Relaxed structures from a DFT study of one Zr atom on free-standing monolayer 1H-NbS2 with two S vacancies, one in each face and as close as they can be

They can include metastable forms and reference structures, such as a clean host or a free molecule. Learned potentials proposed many of the starting structures, and made any amorphous part.

A slab (Nb16S30Zr, net moment 2 μB), relaxed in rev-vdW-DF2:
47
Lattice="13.3287 0 0 -6.6643 11.543 0 0 0 17" pbc="T T F"
S 3.498 10.809 6.139
S 5.253 8.564 7.037
S 3.53 0.036 7.128
S -4.849 8.58 7.092
S 1.584 8.559 7.087
S 1.675 2.876 7.21
S 0.015 5.696 7.222
S 3.418 5.719 7.223
S -1.572 8.611 7.199
S 5.067 2.939 7.343
S 10.025 5.625 7.341
S 6.714 5.731 7.303
S 7.032 0.137 7.539
Nb 9.808 0.953 7.605
S 11.689 2.474 7.597
S 8.364 2.905 7.643
Nb 3.408 9.578 8.336
Nb 6.9 9.623 8.538
Nb 1.845 0.919 8.612
Nb 1.73 6.685 8.723
Nb -3.246 9.632 8.698
Nb 3.338 3.855 8.832
Nb -1.625 6.683 8.809
Nb 8.371 6.749 8.82
Nb 5.03 6.797 8.77
Nb 0.013 9.601 8.783
Nb 5.042 1.018 8.869
Nb 0.009 3.861 8.857
Nb 6.598 3.975 9.016
Nb 10.061 3.963 9.127
Zr 12.158 0.997 9.646
Nb 7.911 1.313 9.666
S 3.248 11.511 9.885
S 5.127 9.024 10.109
S 1.828 8.708 10.169
S 3.36 5.827 10.342
S -1.64 8.64 10.326
S -4.996 8.807 10.258
S -3.382 11.539 10.304
S 1.535 2.621 10.359
S 0.101 5.809 10.36
S 6.642 5.98 10.441
S 4.922 2.901 10.485
S -3.302 5.945 10.491
S -0.226 11.34 10.65
S -1.576 3.106 10.758
S 8.322 3.27 10.861

A slab (Nb16S30Zr, net moment 2 μB), relaxed in rev-vdW-DF2:
47
Lattice="13.3287 0 0 -6.6643 11.543 0 0 0 17" pbc="T T F"
S 4.979 8.518 6.537
S 8.379 8.487 6.569
S -3.264 11.539 6.6
S 1.563 2.948 6.68
S 3.311 5.679 6.733
S -1.64 8.639 6.718
S 1.627 8.728 6.678
S 4.974 2.869 6.843
S 6.678 5.612 6.76
S -0.036 5.802 6.761
S 10.004 5.611 6.885
S 6.837 0.077 6.997
S 8.454 2.707 7.039
S 11.662 2.852 7.229
S 12.76 0.02 7.302
Nb 10.227 0.957 7.325
Nb 1.679 0.929 7.98
Nb 6.754 9.378 8.044
Nb 3.405 9.499 8.095
Nb 4.992 6.674 8.233
Nb 1.683 6.751 8.247
Nb -3.37 9.609 8.187
Nb 3.208 3.784 8.337
Nb 8.289 6.655 8.316
Nb -0.054 9.615 8.347
Nb 4.938 0.955 8.38
Nb 6.602 3.82 8.444
Nb -1.699 6.778 8.352
Nb 0.037 4.057 8.456
Nb 9.964 3.923 8.672
Nb 8.068 1.171 8.983
Zr 12.157 1.42 9.408
S 3.441 11.493 9.601
S 5.067 8.675 9.717
S -3.553 11.513 9.732
S 3.311 5.775 9.835
S 1.738 8.722 9.79
S 8.27 8.707 9.767
S 1.38 2.531 9.874
S 4.848 2.869 9.933
S 6.588 5.808 9.895
S 0.079 5.962 9.931
S -1.766 8.704 9.864
S -3.396 5.963 9.998
S -0.239 11.397 10.116
S 8.21 3.105 10.301
S -1.661 3.49 10.463

A slab (Nb16S30Zr, net moment 2 μB), relaxed in rev-vdW-DF2:
47
Lattice="13.3287 0 0 -6.6643 11.543 0 0 0 17" pbc="T T F"
Zr 0.084 1.105 6.63
S -1.572 3.063 6.732
S 4.953 8.286 6.698
S 8.311 8.663 6.81
S 4.873 11.043 6.814
S 9.961 5.778 6.947
S 1.602 8.692 6.91
S 6.708 5.629 6.978
S 3.307 5.66 6.973
S -0.017 5.792 6.979
S -1.684 8.713 6.96
S 3.118 0.073 7.097
S 5.04 2.832 7.107
S 1.715 2.895 7.07
S 8.829 2.308 7.181
S 6.703 0.083 7.251
Nb 6.519 9.526 8.141
Nb 3.393 9.582 8.284
Nb 11.049 1.324 8.422
Nb 1.683 6.732 8.499
Nb 4.989 6.681 8.474
Nb -1.703 6.782 8.512
Nb 8.299 6.759 8.483
Nb -3.394 9.61 8.509
Nb 3.327 3.829 8.644
Nb 6.686 3.824 8.636
Nb -0.061 3.883 8.561
Nb 10.009 3.994 8.58
Nb -0.054 9.624 8.593
Nb 4.895 0.987 8.708
Nb 1.744 1.112 8.908
Nb 8.126 1.061 9.137
S 5.014 8.711 9.88
S 8.119 8.808 9.915
S 1.724 8.692 9.999
S 3.346 11.415 10.039
S 11.633 2.923 10.125
S -0.015 5.837 10.07
S 3.326 5.817 10.109
S 6.655 5.81 10.084
S -3.384 5.893 10.115
S -1.75 8.66 10.105
S 5.002 2.926 10.216
S 1.609 3.026 10.29
S 8.34 3.083 10.339
S -3.397 11.448 10.277
S -0.2 11.432 10.37

A slab (Nb16S30Zr, net moment 2 μB), relaxed in rev-vdW-DF2:
47
Lattice="13.3287 0 0 -6.6643 11.543 0 0 0 17" pbc="T T F"
S 8.338 8.148 6.543
S -5.094 10.896 6.583
Zr -0.365 0.916 6.733
S 4.939 8.563 6.69
S -1.575 8.669 6.74
S 1.485 2.81 6.893
S 6.626 5.632 6.904
S 3.286 5.669 6.907
S 1.675 8.661 6.863
S 4.968 2.809 6.98
S 10.036 5.625 6.974
S -0.007 5.717 6.974
S 6.651 0.106 7.061
S 10.379 0.128 7.075
Nb 3.17 1.169 7.097
S 8.386 2.862 7.071
S -1.655 2.953 7.242
Nb 6.725 9.422 7.997
Nb -3.442 9.468 8.022
Nb 4.98 6.685 8.401
Nb 8.326 6.684 8.419
Nb 3.34 9.589 8.401
Nb 0.031 9.652 8.446
Nb 1.676 6.744 8.466
Nb -1.701 6.773 8.453
Nb 8.434 0.989 8.636
Nb 6.68 3.848 8.567
Nb 3.251 3.87 8.566
Nb 9.96 3.858 8.709
Nb 0.068 3.99 8.76
Nb 5.242 1.198 8.912
Nb 11.482 1.226 9.117
S 3.144 0.112 9.226
S -5.044 8.768 9.744
S -1.817 8.817 9.84
S 5.154 8.765 9.801
S 3.358 5.834 10.046
S 6.639 5.832 10.025
S 1.71 8.665 10.001
S 1.628 2.898 10.13
S -3.344 5.898 10.096
S -0.033 5.982 10.119
S 8.289 2.886 10.207
S 3.327 11.346 10.242
S 0.121 11.427 10.208
S 4.989 3.078 10.282
S -1.634 3.147 10.457

A slab (Nb16S30Zr, net moment 2 μB), relaxed in rev-vdW-DF2:
47
Lattice="13.3287 0 0 -6.6643 11.543 0 0 0 17" pbc="T T F"
S 1.108 2.694 6.319
Zr 12.797 0.738 6.632
S 8.36 8.279 6.836
S 0.091 5.806 7.016
S 5.002 8.61 6.988
S -1.592 8.664 6.968
S 10.183 0.046 7.114
S 11.54 2.869 7.099
S 10.009 5.651 7.06
S 1.707 8.683 7.071
S 8.264 2.862 7.197
S 6.595 5.641 7.152
S -5.101 11.087 7.182
S 6.587 0.098 7.288
S 3.384 5.629 7.329
S 4.582 2.716 7.404
Nb 2.386 1.728 8.125
Nb 6.775 9.437 8.368
Nb -3.406 9.451 8.369
Nb 0.051 3.83 8.452
Nb 8.353 6.646 8.613
Nb -1.642 6.695 8.555
Nb 3.368 9.61 8.646
Nb 10.007 3.817 8.721
Nb 1.719 6.804 8.669
Nb 5.078 6.769 8.736
Nb 0.028 9.616 8.662
Nb 8.439 0.982 8.759
Nb 6.637 3.814 8.793
Nb 11.443 1.157 9.012
Nb 5.252 1.069 9.129
Nb 3.601 4.071 9.265
S 3.238 0.015 9.701
S 1.67 2.904 10.079
S 0.038 5.759 10.105
S -4.955 8.658 10.052
S -1.726 8.672 10.076
S 5.184 8.825 10.132
S -3.273 5.788 10.198
S 1.706 8.694 10.231
S 8.396 2.885 10.315
S -1.494 3.063 10.324
S 6.733 5.806 10.281
S 0.19 11.449 10.428
S 3.363 11.424 10.397
S 3.368 6.083 10.481
S 5.236 2.969 10.681

A slab (Nb16S30Zr, net moment 2 μB), relaxed in rev-vdW-DF2:
47
Lattice="13.3287 0 0 -6.6643 11.543 0 0 0 17" pbc="T T F"
Zr 5.102 10.593 6.305
S 0.315 0.073 7.285
S 9.903 0.123 7.268
S -1.589 2.916 7.275
S -3.279 5.75 7.336
S 5.07 8.435 7.266
S -4.923 8.632 7.257
S -1.589 8.71 7.335
S 1.695 8.659 7.329
S 6.649 0.043 7.423
S 1.843 2.857 7.433
S 8.364 2.91 7.41
S 3.414 5.685 7.428
S 6.734 5.712 7.433
S 0.074 5.797 7.362
S 5.043 2.858 7.498
Nb 11.784 0.986 8.783
Nb 3.389 9.62 8.832
Nb 6.742 9.603 8.789
Nb 10.076 3.849 8.918
Nb 0.062 3.851 8.881
Nb 1.764 6.732 8.929
Nb 8.421 6.74 8.917
Nb -1.648 6.759 8.89
Nb -3.292 9.454 8.9
Nb 8.348 1.01 8.98
Nb 1.541 1.126 9.048
Nb 6.741 3.816 9.038
Nb 5.062 6.661 8.997
Nb 0.069 9.654 8.951
Nb 3.425 3.832 9.077
Nb 5.281 1.092 9.151
S 3.374 0.005 10.073
S 10.2 0.015 10.37
S -1.567 2.818 10.418
S 0.04 5.784 10.442
S 5.112 8.744 10.384
S 8.476 2.892 10.546
S -3.253 5.762 10.479
S 6.778 5.801 10.534
S -4.985 8.695 10.453
S -1.609 8.656 10.501
S 1.777 8.689 10.454
S 1.609 2.891 10.621
S 3.383 5.803 10.569
S 0.173 11.519 10.633
S 5.098 2.944 10.695

A slab (Nb16S30Zr, net moment 2 μB), relaxed in rev-vdW-DF2:
47
Lattice="13.3287 0 0 -6.6643 11.543 0 0 0 17" pbc="T T F"
S 3.293 0.028 6.612
S 6.664 0.008 6.627
S 1.672 2.835 6.608
S -1.661 2.877 6.608
S 4.99 2.894 6.63
S 3.344 5.77 6.634
S 8.315 8.67 6.609
S 10.027 0.006 6.652
S 8.338 2.902 6.667
S 0.006 5.784 6.673
S 6.671 5.78 6.679
S 9.97 5.757 6.671
S -1.652 8.663 6.662
S 1.697 8.677 6.669
S 5.023 8.692 6.654
Nb 1.625 0.935 8.12
Nb 11.73 0.935 8.094
Nb 6.678 9.702 8.106
Nb 5.027 0.986 8.191
Nb 8.285 0.979 8.195
Nb 0.018 3.794 8.184
Nb 6.627 3.819 8.225
Nb 10.028 3.823 8.225
Nb 3.339 3.861 8.198
Nb -1.695 6.728 8.225
Nb 1.71 6.738 8.217
Nb 4.979 6.712 8.207
Nb 8.336 6.769 8.226
Nb -3.373 9.648 8.182
Nb 0.018 9.65 8.213
Nb 3.355 9.627 8.246
S 3.236 0.026 9.718
S 1.639 2.782 9.729
S 6.647 0.021 9.782
S 10.017 0.078 9.811
S -1.568 2.753 9.767
S 4.965 2.873 9.783
S 8.341 2.892 9.771
S 3.341 5.746 9.791
S 0.01 5.751 9.752
S 6.671 5.784 9.766
S 9.983 5.76 9.796
S -1.675 8.684 9.757
S 1.691 8.677 9.793
S 5.074 8.657 9.831
S -5.063 8.805 9.769
Zr 5.619 10.966 10.392

A slab (Nb16S30Zr, net moment 2 μB), relaxed in rev-vdW-DF2:
47
Lattice="13.3287 0 0 -6.6643 11.543 0 0 0 17" pbc="T T F"
S 4.976 8.195 6.634
S 4.967 10.919 6.603
S -1.632 3.123 6.672
Zr 0.031 1.207 6.783
S 8.352 8.599 6.791
S 1.55 8.712 6.825
S 0.008 5.815 6.94
S -1.715 8.729 6.939
S 6.715 5.638 6.965
S 3.318 5.677 6.984
S 9.967 5.73 6.954
S 4.99 2.862 7.135
S 1.719 2.98 7.128
S 2.93 0.126 7.161
S 6.638 0.13 7.238
S 8.504 2.635 7.178
Nb 10.456 1.187 7.67
Nb 3.388 9.532 8.12
Nb 6.544 9.454 8.084
Nb 5 6.701 8.481
Nb 8.31 6.711 8.491
Nb -1.702 6.767 8.494
Nb 1.695 6.769 8.48
Nb -3.393 9.625 8.497
Nb 6.698 3.876 8.636
Nb -0.025 4.022 8.571
Nb 10.098 3.987 8.588
Nb -0.091 9.647 8.555
Nb 4.847 1.016 8.731
Nb 3.353 3.888 8.703
Nb 1.677 1.263 9.048
Nb 7.976 1.196 9.19
S -0.901 1.685 9.195
S 3.245 11.489 9.65
S 5.005 8.789 9.827
S 1.751 8.751 9.929
S 8.123 8.79 9.884
S 6.667 5.842 10.105
S -3.309 5.851 10.122
S -0.015 5.9 10.082
S 3.332 5.908 10.126
S -1.76 8.668 10.082
S 5.024 2.93 10.249
S -3.464 11.461 10.284
S 1.621 3.231 10.381
S 8.396 3.162 10.397
S -0.247 11.397 10.368

A slab (Nb16S30Zr, net moment 2 μB), relaxed in rev-vdW-DF2:
47
Lattice="13.3287 0 0 -6.6643 11.543 0 0 0 17" pbc="T T F"
Zr 0.278 1.053 6.543
S 4.937 8.293 6.7
S 8.318 8.568 6.817
S 1.561 8.677 6.89
S 4.971 11.093 6.943
S 3.281 5.693 7.008
S 6.651 5.652 6.969
S 9.993 5.666 6.998
S -1.723 8.651 6.957
S 2.865 0.064 7.074
S 6.558 0.078 7.063
S -1.566 2.81 7.126
S 8.367 2.787 7.099
S 4.908 2.877 7.093
S 1.676 2.988 7.143
S -0.024 5.753 7.068
Nb 6.558 9.494 8.13
Nb 3.39 9.49 8.251
Nb 4.954 6.686 8.498
Nb 8.312 6.672 8.486
Nb -3.393 9.606 8.485
Nb -0.089 9.662 8.534
Nb 4.808 0.976 8.635
Nb 6.629 3.833 8.606
Nb -1.737 6.735 8.567
Nb 1.695 6.772 8.556
Nb 9.981 3.825 8.664
Nb 3.296 3.885 8.705
Nb -0.007 3.954 8.743
Nb 8.083 1.034 8.763
Nb 12.096 1.129 8.872
Nb 1.677 1.235 9.019
S 10.022 0.041 9.659
S 5.021 8.742 9.882
S 8.143 8.75 9.901
S 1.713 8.788 9.986
S 6.639 5.792 10.092
S 9.916 5.813 10.139
S -1.749 8.688 10.089
S 6.481 0.009 10.215
S 4.972 2.881 10.197
S -0.025 5.93 10.174
S 3.332 5.879 10.172
S 8.274 2.928 10.258
S -1.696 2.993 10.321
S -3.45 11.421 10.26
S 1.66 3.105 10.457

A slab (Nb16S30Zr, net moment 2 μB), relaxed in rev-vdW-DF2:
47
Lattice="13.3287 0 0 -6.6643 11.543 0 0 0 17" pbc="T T F"
S 3.387 5.693 6.736
S 6.73 5.725 6.739
S -4.923 8.703 6.741
S 5.019 2.825 6.763
S 8.412 2.847 6.806
S 0.061 5.644 6.812
S -3.269 5.7 6.768
S -1.576 8.639 6.754
S 1.757 8.669 6.786
S 5.098 8.758 6.782
S 0.052 11.537 6.797
S 1.658 2.443 6.937
S 10.297 0.078 7.02
Zr -0.298 0.727 7.007
S -1.617 2.818 7.035
Nb 3.362 3.812 8.343
Nb 6.724 3.797 8.309
Nb -1.631 6.686 8.329
Nb 1.756 6.683 8.304
Nb 5.073 6.684 8.273
Nb 8.403 6.703 8.29
Nb 5.168 1.029 8.398
Nb 8.34 0.973 8.402
Nb 9.962 3.898 8.442
Nb -3.215 9.357 8.38
Nb 6.766 9.37 8.436
Nb 0.071 9.6 8.353
Nb 3.376 9.576 8.41
Nb 0.064 3.895 8.516
Nb 1.835 1.226 9.039
Nb 11.278 1.264 9.092
S 6.569 11.49 9.531
S -3.164 11.325 9.743
S 5.047 2.907 9.931
S 6.711 5.743 9.853
S -3.321 5.816 9.932
S 3.434 5.75 9.856
S 0.071 5.852 9.929
S -1.556 8.57 9.939
S 1.707 8.581 9.909
S 5.034 8.554 9.94
S 8.323 2.879 9.972
S -4.897 8.528 9.987
S 0.043 11.525 9.959
S 3.143 11.331 10.181
S -1.638 3.236 10.264
S 1.716 3.161 10.251
